Relaxed structures from a DFT study of interstitial H near the interface of amorphous Al2O3 on amorphous InGa3Zn2O8

They can include metastable forms and reference structures, such as a clean host or a free molecule. Learned potentials proposed many of the starting structures, and made any amorphous part.

A periodic cell (Al52Ga30HIn10O158Zn20, charge -1), relaxed in r2SCAN:
271
Lattice="11 0 0 0 11 0 0 0 25.3497" pbc="T T T"
O 7.902 9.558 0.058
Ga 8.338 3.789 0.194
O 0.255 9.88 0.263
In 2.481 3.871 0.468
O 5.397 7.189 0.578
Zn 3.585 0.644 0.69
Zn 7.637 0.405 0.774
Ga 5.496 5.262 0.935
Ga 9.516 9.05 0.884
Ga 3.445 7.33 1
H 7.726 7.372 1.054
O 5.78 3.198 1.196
O 9.09 5.199 1.246
O 3.634 5.426 1.236
O 1.516 7.707 1.195
In 0.01 6.157 1.267
O 8.882 2.647 1.608
O 2.986 2.252 1.689
Zn 10.832 2.84 1.714
O 3.247 10.08 1.738
O 0.323 0.957 1.755
Zn 1.391 9.666 1.89
O 6.276 0.374 2.205
O 8.942 10.487 2.178
O 0.807 4.391 2.323
O 9.887 7.78 2.302
Zn 8.205 6.54 2.509
Ga 6.033 2.119 2.623
O 5.971 5.565 2.775
O 3.935 7.822 2.814
Zn 8.612 3.822 3.109
Ga 10.261 0.336 3.152
Ga 2.804 1.996 3.469
Ga 5.607 7.301 3.462
O 7.259 8.002 3.465
Ga 3.793 9.837 3.463
In 7.229 10.033 3.532
O 0.347 9.796 3.599
Zn 4.717 4.598 3.836
O 7.268 2.542 3.939
O 4.628 2.562 3.862
O 0.921 6.686 3.858
Ga 10.662 8.032 3.961
O 2.825 0.333 4.145
Ga 1.247 4.787 4.075
O 8.677 5.347 4.187
O 10.039 1.813 4.282
Zn 2.764 7.126 4.329
O 5.338 9.793 4.447
O 1.741 2.924 4.61
O 3.077 5.193 4.676
O 8.617 10.717 4.959
O 2.864 8.906 5.07
Zn 1.528 10.354 5.117
Ga 8.319 1.581 5.165
O 5.026 7.23 5.24
Ga 5.498 2.514 5.546
O 5.896 4.326 5.584
O 10.066 8.022 5.67
Zn 10.74 2.864 5.833
O 0.504 4.691 5.83
Ga 4.514 8.874 6.018
O 6.648 1.194 6.089
In 7.843 5.036 6.091
O 8.765 2.904 6.473
In 2.436 3.87 6.534
Zn 4.801 5.821 6.45
Zn 10.75 6.328 6.601
O 4.073 2.476 6.744
In 9.127 9.612 6.698
O 0.505 10.321 6.696
O 4.507 10.468 7.033
O 7.094 9.21 7.244
Ga 6.294 10.849 7.335
O 0.971 2.441 7.448
O 9.158 5.761 7.455
O 1.324 7.062 7.496
O 6.308 6.02 7.684
Zn 1.533 0.567 7.77
O 3.606 5.097 7.775
Ga 0.833 8.757 7.755
O 4.179 8.079 7.851
O 8.889 0.298 8.089
Ga 4.46 1.946 8.455
In 8.052 2.247 8.454
O 10.104 8.868 8.49
O 6.14 1.179 8.685
Zn 2.872 6.709 8.727
Ga 3.856 9.816 8.737
In 6.172 7.852 8.779
O 3.163 0.778 8.931
O 1.996 9.616 8.852
Ga 5.47 4.849 8.981
O 7.133 3.997 9.138
Ga 0.375 2.74 9.205
Zn 8.761 5.147 9.219
O 9.662 3.246 9.527
O 4.513 3.313 9.68
O 5.481 9.712 9.683
O 0.243 0.901 9.758
O 1.611 3.959 9.839
Ga 9.591 10.95 9.798
Ga 9.499 7.922 9.933
O 4.854 6.311 9.99
O 7.771 7.349 9.996
Zn 1.896 0.07 10.377
O 10.044 6.232 10.369
Zn 6.321 0.257 10.556
O 8.213 1.019 10.578
O 2.069 6.939 10.621
Ga 3.085 3.356 10.83
O 9.805 9.488 11.004
In 0.722 5.396 11.196
O 2.993 9.802 11.284
O 2.465 1.755 11.526
In 9.165 2.606 11.669
Zn 7.868 6.31 11.731
Ga 4.462 6.364 11.79
Ga 2.2 8.293 11.892
O 5.329 1.025 12.057
O 10.998 3.539 12.078
O 8.209 4.461 12.147
O 3.543 4.678 12.056
O 6.106 6.884 12.439
Zn 3.684 0.164 12.498
O 10.296 1.046 12.819
Ga 1.071 1.536 12.784
Ga 9.868 9.124 12.857
O 3.513 7.49 12.972
O 8.531 7.835 12.976
O 0.647 8.347 13.005
O 0.663 5.659 13.302
Ga 6.199 1.855 13.408
O 1.985 0.04 13.486
O 8.042 2.108 13.625
Ga 6.771 8.233 13.553
O 5.999 3.667 13.679
Zn 4.118 4.119 13.775
Al 7.838 4.09 13.833
O 6.597 10.03 13.783
Al 0.168 4.069 13.855
O 1.387 2.785 14.037
Al 0.73 7.079 14.284
O 9.725 10.022 14.458
Ga 9.458 0.94 14.585
O 9.546 4.025 14.6
O 7.515 5.606 14.799
Al 3.777 7.514 14.816
O 4.226 5.709 15.008
O 5.537 1.354 15.121
O 5.795 7.615 15.102
O 3.426 9.311 15.098
Al 2.056 10.475 15.132
O 2.127 6.83 15.273
O 10.368 7.285 15.348
Al 6.504 10.837 15.32
O 3.332 3.435 15.518
Al 5.897 5.794 15.63
Al 8.805 6.491 15.728
Al 1.524 2.517 15.813
O 8.091 0.376 15.921
O 10.579 1.911 15.877
O 0.866 4.308 15.851
Al 2.565 5.146 15.855
O 2.345 0.958 16.035
Al 9.991 8.999 15.969
O 0.73 9.657 16.028
O 8.304 8.211 16.095
Al 4.836 2.695 16.17
Al 9.854 3.563 16.383
O 5.862 4.127 16.484
O 5.792 9.799 16.526
Al 6.642 8.213 16.76
Al 4.128 9.358 16.752
O 9.049 5.184 16.935
O 8.159 2.871 16.964
O 4.117 7.644 17.023
O 6.741 6.372 17.189
Al 7.38 4.425 17.371
Al 8.043 1.207 17.493
O 2.663 5.308 17.604
O 2.967 10.204 17.641
O 4.404 1.94 17.664
O 1.646 2.582 17.759
Al 1.222 9.631 17.761
Al 2.775 1.03 17.913
O 10.276 9.13 18.087
O 10.422 3.479 18.187
Al 2.946 6.98 18.155
O 1.488 7.966 18.227
Al 1.288 4.346 18.346
O 6.628 0.6 18.351
O 9.467 0.831 18.473
Al 0.027 1.814 18.529
O 6.952 8.535 18.486
O 1.001 0.225 18.565
O 0.215 5.742 18.569
Al 9.564 5.066 18.954
Al 7.341 6.831 18.956
Al 10.851 7.443 18.962
O 7.608 4.782 19.091
O 9.092 6.872 19.096
Al 5.231 1.542 19.216
Al 9.562 10.267 19.341
Al 6.469 10.03 19.446
O 4.787 9.343 19.62
O 3.475 0.94 19.673
O 3.536 6.804 19.788
O 6.068 2.887 20.132
O 1.962 4.256 20.073
O 6.039 6.429 20.096
O 0.58 1.904 20.239
O 8.08 10.131 20.237
Al 1.115 0.157 20.467
Al 6.226 4.681 20.532
O 5.769 0.442 20.63
Al 4.986 7.831 20.641
O 2.215 9.737 20.592
O 9.895 4.689 20.67
O 0.303 7.486 20.676
Al 3.896 10.473 20.69
Al 3.033 5.493 20.83
O 10.568 10.326 20.752
Al 1.403 3.028 21.255
O 4.448 4.563 21.348
Al 6.644 1.787 21.506
Al 0.15 5.818 21.549
O 6.364 8.647 21.501
Al 1.847 8.151 21.552
O 8.335 2.334 21.949
O 1.905 6.245 21.949
O 3.709 8.208 21.915
Al 7.72 9.591 21.9
O 7.279 4.864 22.021
Al 8.957 4.194 22.129
O 1.122 0.41 22.263
O 2.781 2.448 22.262
O 0.515 3.977 22.408
O 4.02 10.922 22.508
Al 10.735 10.186 22.579
Al 4.208 3.415 22.678
O 9.215 9.064 22.692
O 7.181 0.128 22.829
O 9.871 6.022 22.761
O 5.697 2.481 22.852
O 0.909 8.833 23.031
Al 2.587 0.82 23.057
O 5.058 6.323 23.308
Al 8.532 1.367 23.449
Al 6.655 5.774 23.425
Al 9.322 7.473 23.523
Al 4.325 7.868 23.531
Al 5.476 10.754 23.57
O 10.04 0.496 23.852
O 9.323 3.731 23.914
O 7.632 7.154 23.938
Al 0.083 3.966 24.084
O 5.522 9.094 24.153
O 4.086 3.499 24.442
O 2.937 7.998 24.621
O 2.143 0.563 24.706
O 7.558 1.952 24.832
Al 5.721 2.585 24.769
O 6.708 4.631 24.847
Al 1.121 8.372 24.776
O 5.153 0.857 24.909
O 0.977 5.164 24.997
O 10.33 7.671 24.978
O 0.53 2.597 25.115
Al 0.431 0.742 25.238
Al 6.755 8.165 25.192

A periodic cell (Al52Ga30HIn10O158Zn20, charge -1), relaxed in r2SCAN:
271
Lattice="11 0 0 0 11 0 0 0 25.3497" pbc="T T T"
Ga 8.343 3.915 0.229
O 0.329 9.897 0.245
In 2.5 3.88 0.432
O 5.466 7.06 0.498
Zn 7.545 0.327 0.694
Zn 3.626 0.664 0.682
Ga 9.621 9.119 0.85
Ga 5.507 5.203 0.973
Ga 3.471 7.288 1
O 5.78 3.222 1.203
O 8.918 5.463 1.184
O 1.53 7.71 1.197
O 3.637 5.401 1.271
In 10.962 6.2 1.259
O 8.957 2.802 1.593
O 0.323 0.971 1.736
O 2.968 2.265 1.67
Zn 10.905 2.849 1.667
H 6.445 8.916 1.692
O 3.282 10.091 1.717
Zn 1.441 9.664 1.891
O 8.967 10.517 2.084
O 6.289 0.42 2.19
O 0.724 4.445 2.322
O 9.824 7.82 2.288
Ga 6.033 2.137 2.626
O 6.005 5.569 2.796
Zn 8.278 6.322 2.829
O 3.985 7.793 2.775
Ga 10.24 0.347 3.125
Zn 8.753 3.592 3.295
In 7.241 9.827 3.295
Ga 3.849 9.827 3.429
Ga 2.805 2.003 3.454
Ga 5.661 7.331 3.494
O 0.352 9.827 3.571
O 4.614 2.59 3.847
Zn 4.713 4.627 3.845
O 0.908 6.709 3.845
O 7.409 7.769 3.75
Ga 10.664 8.07 3.934
O 7.232 2.505 3.985
O 2.896 0.335 4.128
Ga 1.206 4.796 4.065
O 9.952 1.824 4.252
O 8.826 5.141 4.332
Zn 2.78 7.11 4.28
O 5.399 9.647 4.389
O 1.688 2.901 4.569
O 3.038 5.165 4.65
O 8.566 10.632 4.85
O 2.873 8.902 5.011
Zn 1.572 10.367 5.084
Ga 8.252 1.462 5.179
O 4.938 7.166 5.224
Ga 5.487 2.49 5.526
O 5.884 4.303 5.601
O 10.085 8.021 5.654
Zn 10.679 2.87 5.835
O 0.488 4.677 5.823
Ga 4.506 8.832 5.995
O 6.596 1.138 6.093
In 7.818 4.957 6.177
O 8.73 2.82 6.483
In 2.414 3.851 6.5
Zn 4.778 5.789 6.47
Zn 10.723 6.312 6.573
In 9.044 9.557 6.63
O 0.521 10.331 6.647
O 4.05 2.457 6.719
O 4.472 10.43 6.998
O 7.04 9.16 7.232
Ga 6.254 10.807 7.35
O 0.944 2.44 7.426
O 9.158 5.74 7.48
O 1.28 7.065 7.482
Zn 1.522 0.57 7.731
O 6.292 5.991 7.689
Ga 0.797 8.768 7.706
O 3.563 5.074 7.772
O 4.156 8.046 7.841
O 8.83 0.251 8.035
Ga 4.429 1.932 8.432
In 8.031 2.2 8.467
O 10.067 8.894 8.461
O 6.103 1.158 8.681
Zn 2.822 6.696 8.695
Ga 3.82 9.785 8.707
In 6.145 7.823 8.788
O 1.964 9.58 8.844
O 3.134 0.758 8.898
Ga 5.466 4.822 8.991
O 7.131 3.972 9.118
Ga 0.364 2.724 9.188
Zn 8.77 5.114 9.243
O 9.652 3.223 9.525
O 0.219 0.877 9.71
O 4.5 3.292 9.667
O 5.453 9.703 9.651
Ga 9.581 10.898 9.728
O 1.596 3.944 9.83
Ga 9.495 7.91 9.902
O 4.868 6.287 9.993
O 7.764 7.347 9.99
Zn 1.865 0.046 10.346
O 10.044 6.229 10.362
Zn 6.299 0.242 10.542
O 8.212 0.989 10.537
O 2.075 6.919 10.611
Ga 3.073 3.348 10.819
O 9.808 9.471 10.98
In 0.719 5.385 11.187
O 2.974 9.8 11.269
O 2.449 1.742 11.5
In 9.161 2.581 11.655
Zn 7.863 6.312 11.726
Ga 4.457 6.357 11.785
Ga 2.193 8.285 11.872
O 5.322 1.023 12.046
O 3.538 4.667 12.048
O 10.993 3.529 12.073
O 8.211 4.456 12.126
O 6.101 6.89 12.433
Zn 3.668 0.168 12.473
O 10.296 1.043 12.809
Ga 1.069 1.541 12.773
Ga 9.868 9.124 12.837
O 3.508 7.49 12.959
O 8.528 7.838 12.968
O 0.645 8.343 12.989
O 0.661 5.656 13.292
Ga 6.193 1.86 13.393
O 1.982 0.048 13.481
Ga 6.771 8.242 13.541
O 8.039 2.106 13.604
O 5.998 3.674 13.665
Al 0.167 4.066 13.845
Zn 4.115 4.122 13.77
Al 7.841 4.094 13.816
O 6.601 10.04 13.773
O 1.391 2.787 14.031
Al 0.73 7.078 14.27
O 9.733 10.025 14.44
Ga 9.464 0.943 14.575
O 9.545 4.022 14.589
O 7.519 5.615 14.78
Al 3.776 7.519 14.799
O 4.229 5.717 15
O 5.542 1.367 15.114
O 5.793 7.626 15.09
O 3.421 9.316 15.089
Al 2.055 10.486 15.125
O 2.128 6.836 15.261
O 10.371 7.293 15.336
Al 6.509 10.85 15.309
O 3.335 3.445 15.517
Al 5.903 5.803 15.617
Al 8.805 6.504 15.716
Al 1.53 2.525 15.81
O 0.866 4.315 15.847
O 8.099 0.386 15.908
O 10.582 1.918 15.874
Al 2.567 5.158 15.854
O 2.353 0.966 16.035
Al 9.997 9.008 15.952
O 0.732 9.673 16.029
O 8.307 8.226 16.08
Al 4.843 2.708 16.166
Al 9.862 3.578 16.376
O 5.871 4.14 16.474
O 5.791 9.814 16.513
Al 6.642 8.226 16.742
Al 4.126 9.368 16.736
O 9.055 5.198 16.921
O 8.167 2.886 16.958
O 4.128 7.657 17.026
O 6.749 6.387 17.172
Al 7.388 4.441 17.366
Al 8.058 1.222 17.477
O 2.668 5.325 17.603
O 2.981 10.216 17.646
O 4.413 1.964 17.665
O 1.651 2.597 17.756
Al 1.229 9.648 17.763
Al 2.788 1.045 17.914
O 10.287 9.145 18.09
O 10.425 3.495 18.187
Al 2.961 6.995 18.164
O 1.499 7.979 18.222
O 6.635 0.624 18.327
Al 1.291 4.362 18.345
O 9.469 0.839 18.475
Al 0.03 1.829 18.525
O 6.956 8.559 18.463
O 1.009 0.246 18.564
O 0.218 5.758 18.566
Al 7.348 6.854 18.938
Al 10.857 7.461 18.95
Al 9.566 5.088 18.956
O 7.619 4.81 19.083
O 9.098 6.897 19.078
Al 5.245 1.575 19.22
Al 9.56 10.271 19.341
Al 6.48 10.074 19.4
O 3.501 0.952 19.67
O 4.83 9.356 19.659
O 3.542 6.828 19.803
O 6.093 2.925 20.126
O 1.962 4.275 20.071
O 6.054 6.461 20.086
O 0.578 1.927 20.238
O 8.072 10.106 20.229
Al 1.104 0.179 20.466
Al 6.236 4.721 20.548
O 5.818 0.479 20.619
O 2.205 9.761 20.566
O 9.888 4.735 20.678
O 0.3 7.521 20.668
Al 5.013 7.844 20.684
Al 3.886 10.477 20.683
Al 3.03 5.511 20.833
O 10.557 10.351 20.757
Al 1.387 3.063 21.255
O 4.449 4.573 21.333
Al 6.678 1.828 21.494
Al 1.848 8.178 21.537
Al 0.127 5.874 21.556
O 6.365 8.621 21.616
O 1.896 6.273 21.945
O 3.695 8.274 21.91
Al 7.723 9.6 21.904
O 8.355 2.377 21.981
O 7.281 4.922 22.045
Al 8.961 4.261 22.16
O 1.125 0.424 22.26
O 2.769 2.482 22.259
O 0.496 4.013 22.408
O 4.026 10.966 22.481
Al 10.74 10.189 22.582
Al 4.22 3.424 22.66
O 9.219 9.064 22.689
O 7.201 0.141 22.833
O 5.709 2.49 22.834
O 9.83 6.079 22.761
Al 2.591 0.85 23.042
O 0.939 8.853 23.028
O 5.076 6.386 23.194
Al 8.547 1.38 23.466
Al 6.65 5.827 23.471
Al 4.334 7.904 23.507
Al 5.476 10.814 23.538
Al 9.277 7.505 23.583
O 10.059 0.501 23.857
O 9.329 3.807 23.957
Al 0.09 3.985 24.085
O 7.623 7.16 24.144
O 5.465 9.169 24.191
O 4.105 3.532 24.422
O 2.968 7.958 24.628
O 2.182 0.582 24.695
Al 5.776 2.639 24.752
O 6.68 4.577 24.803
Al 1.163 8.366 24.765
O 5.185 0.902 24.895
O 7.589 1.949 24.854
O 0.965 5.18 25.016
O 10.375 7.695 24.971
O 0.573 2.605 25.078
Al 0.468 0.753 25.22
Al 6.644 8.312 25.265
O 8.022 9.492 25.312

A periodic cell (Al52Ga30HIn10O158Zn20, charge -1), relaxed in r2SCAN:
271
Lattice="11 0 0 0 11 0 0 0 25.3497" pbc="T T T"
Ga 8.415 3.804 0.204
O 7.816 9.334 0.158
O 0.23 9.927 0.242
In 2.607 4.013 0.484
Zn 7.431 0.25 0.648
Zn 3.62 0.68 0.689
H 4.867 8.213 0.722
O 6.698 6.755 0.906
Ga 9.528 9.101 0.859
Ga 3.441 7.557 1.006
Ga 5.628 5.25 1.074
O 9.133 5.31 1.079
O 3.797 5.646 1.052
O 5.835 3.263 1.237
In 0.045 6.206 1.231
O 1.517 7.791 1.186
O 9.012 2.746 1.631
O 3.023 2.322 1.68
Zn 10.96 2.883 1.681
O 0.366 0.971 1.765
O 3.222 10.126 1.759
Zn 1.359 9.769 1.897
O 8.902 10.537 2.103
O 6.215 0.392 2.199
O 9.78 7.778 2.231
O 0.902 4.455 2.281
Zn 8.107 6.506 2.38
Ga 6.008 2.138 2.651
O 3.875 7.832 2.948
O 5.816 5.513 2.985
Ga 10.202 0.382 3.105
Zn 8.654 3.77 3.179
O 7.215 7.995 3.368
Ga 2.768 1.988 3.451
Ga 3.766 9.823 3.488
In 7.181 10.022 3.484
Ga 5.567 7.282 3.559
O 0.255 9.8 3.57
O 0.826 6.705 3.826
O 4.596 2.526 3.902
O 7.262 2.532 3.941
Ga 10.542 8.037 3.909
Zn 4.608 4.555 4.012
O 2.756 0.323 4.135
Ga 1.197 4.806 4.077
O 8.626 5.348 4.151
O 9.988 1.819 4.285
Zn 2.646 7.168 4.382
O 5.312 9.807 4.472
O 1.715 2.947 4.579
O 2.981 5.248 4.757
O 8.563 10.701 4.926
Zn 1.446 10.342 5.091
Ga 8.265 1.553 5.18
O 2.815 8.921 5.155
O 5.083 7.256 5.359
Ga 5.42 2.457 5.606
O 9.979 8.02 5.63
O 5.835 4.264 5.7
Zn 10.683 2.854 5.843
O 0.421 4.684 5.81
O 6.604 1.163 6.108
In 7.79 5.013 6.06
Ga 4.487 8.889 6.059
O 8.716 2.89 6.477
In 2.363 3.883 6.55
Zn 4.752 5.836 6.531
Zn 10.68 6.34 6.567
In 9.072 9.608 6.678
O 0.434 10.332 6.679
O 3.975 2.444 6.766
O 4.482 10.469 7.079
O 7.059 9.194 7.269
O 0.927 2.428 7.438
O 9.095 5.752 7.426
Ga 6.272 10.837 7.392
O 1.252 7.073 7.468
Zn 1.521 0.554 7.749
O 6.274 5.994 7.745
Ga 0.782 8.772 7.733
O 3.51 5.105 7.791
O 4.13 8.079 7.916
O 8.825 0.294 8.08
Ga 4.414 1.948 8.474
In 8.025 2.254 8.467
O 10.054 8.885 8.483
O 6.106 1.205 8.701
Zn 2.796 6.714 8.718
In 6.136 7.845 8.809
O 1.942 9.642 8.821
Ga 3.818 9.814 8.784
O 3.125 0.781 8.957
Ga 5.49 4.841 9.057
Ga 0.354 2.727 9.203
O 7.137 3.988 9.225
Zn 8.748 5.147 9.203
O 9.649 3.247 9.521
O 4.488 3.322 9.69
O 5.473 9.731 9.692
O 0.201 0.896 9.756
O 1.586 3.949 9.836
Ga 9.559 10.935 9.777
Ga 9.473 7.926 9.93
O 4.854 6.303 10.033
O 7.746 7.362 10.019
O 10.027 6.233 10.338
Zn 1.844 0.068 10.375
Zn 6.313 0.267 10.567
O 8.2 1.017 10.577
O 2.027 6.943 10.605
Ga 3.056 3.361 10.838
O 9.79 9.487 11.001
In 0.691 5.392 11.186
O 2.977 9.795 11.24
O 2.447 1.75 11.522
In 9.153 2.606 11.664
Zn 7.854 6.306 11.734
Ga 4.46 6.359 11.822
Ga 2.188 8.29 11.878
O 5.316 1.027 12.064
O 10.982 3.541 12.077
O 3.522 4.677 12.066
O 8.207 4.463 12.154
Zn 3.67 0.159 12.468
O 6.104 6.875 12.471
O 10.287 1.041 12.817
Ga 1.062 1.521 12.784
Ga 9.861 9.126 12.853
O 3.502 7.502 12.97
O 8.533 7.829 12.984
O 0.64 8.35 12.995
O 0.658 5.662 13.29
Ga 6.195 1.848 13.413
O 1.983 0.02 13.471
O 8.039 2.105 13.625
Ga 6.777 8.233 13.565
O 5.997 3.661 13.682
Zn 4.118 4.105 13.77
Al 7.836 4.086 13.835
O 6.602 10.031 13.787
Al 0.169 4.07 13.851
O 1.39 2.781 14.019
Al 0.73 7.081 14.271
O 9.72 10.019 14.457
Ga 9.454 0.938 14.583
O 9.544 4.028 14.597
O 7.514 5.597 14.809
Al 3.778 7.52 14.823
O 4.226 5.71 14.994
O 5.538 1.35 15.127
O 5.803 7.614 15.113
O 3.445 9.318 15.097
Al 2.068 10.47 15.123
O 2.125 6.834 15.264
O 10.373 7.282 15.342
Al 6.506 10.835 15.326
O 3.334 3.431 15.508
Al 5.894 5.794 15.632
Al 8.814 6.485 15.719
Al 1.525 2.519 15.794
O 0.866 4.311 15.817
Al 2.563 5.144 15.828
O 8.092 0.378 15.921
O 10.584 1.915 15.866
O 2.345 0.961 16.016
Al 9.994 8.995 15.963
O 0.737 9.648 16.011
O 8.311 8.202 16.097
Al 4.836 2.693 16.168
Al 9.853 3.561 16.373
O 5.856 4.127 16.488
O 5.805 9.794 16.535
Al 6.655 8.21 16.766
Al 4.139 9.36 16.761
O 9.058 5.188 16.937
O 8.16 2.876 16.954
O 4.105 7.639 16.999
O 6.742 6.363 17.198
Al 7.381 4.429 17.367
Al 8.037 1.212 17.493
O 2.663 5.299 17.574
O 2.958 10.209 17.618
O 4.4 1.937 17.66
O 1.651 2.586 17.739
Al 1.22 9.63 17.741
Al 2.773 1.031 17.892
Al 2.933 6.969 18.123
O 10.278 9.132 18.073
O 10.434 3.486 18.173
O 1.488 7.971 18.231
Al 1.314 4.341 18.346
O 6.633 0.611 18.362
O 9.483 0.848 18.444
O 1.004 0.224 18.545
Al 0.036 1.819 18.507
O 6.96 8.52 18.496
O 0.243 5.739 18.582
Al 9.583 5.06 18.933
Al 7.354 6.819 18.957
Al 10.854 7.442 18.962
O 7.619 4.766 19.093
O 9.104 6.861 19.086
Al 5.237 1.539 19.207
Al 9.583 10.294 19.317
O 4.743 9.348 19.544
Al 6.472 9.98 19.508
O 3.438 0.951 19.664
O 3.561 6.772 19.735
O 2.036 4.244 20.06
O 6.05 6.415 20.098
O 0.603 1.918 20.211
O 6.037 2.879 20.166
O 8.112 10.208 20.223
Al 1.154 0.166 20.44
Al 6.251 4.667 20.537
Al 4.981 7.835 20.54
O 5.724 0.422 20.611
O 2.241 9.729 20.607
O 9.919 4.692 20.654
O 0.287 7.479 20.683
O 10.601 10.339 20.719
Al 3.913 10.495 20.659
Al 3.065 5.507 20.835
Al 1.46 3.012 21.23
O 6.392 8.732 21.304
Al 6.676 1.716 21.528
O 4.493 4.66 21.481
Al 0.179 5.792 21.537
Al 1.833 8.155 21.544
O 8.351 2.368 21.898
O 1.915 6.257 21.927
O 3.755 8.104 21.868
Al 7.731 9.645 21.879
O 7.293 4.888 22.014
Al 8.966 4.204 22.086
O 1.136 0.445 22.235
O 2.827 2.434 22.244
O 0.588 3.979 22.378
Al 10.73 10.234 22.543
O 4.016 10.904 22.501
Al 4.244 3.382 22.69
O 9.219 9.097 22.672
O 7.155 0.162 22.765
O 9.922 5.952 22.796
O 5.72 2.438 22.85
Al 2.597 0.814 23.048
O 0.873 8.868 22.985
Al 8.722 1.642 23.497
Al 6.711 5.726 23.483
Al 9.39 7.479 23.463
Al 4.273 7.943 23.522
Al 5.495 10.821 23.531
O 10.087 0.544 23.829
O 5.216 6.515 23.791
O 7.716 7.137 23.821
O 9.387 3.548 23.853
O 5.552 9.128 24.029
Al 0.155 3.962 24.054
O 4.135 3.493 24.445
O 2.847 8.072 24.517
O 2.173 0.549 24.702
O 6.79 4.415 24.716
Al 1.097 8.438 24.74
Al 5.825 2.649 24.762
O 5.228 0.875 24.934
O 7.623 1.898 24.879
O 10.357 7.707 24.938
O 1.028 5.172 24.977
Al 6.663 8.036 25.015
O 0.579 2.603 25.097
Al 0.461 0.772 25.222
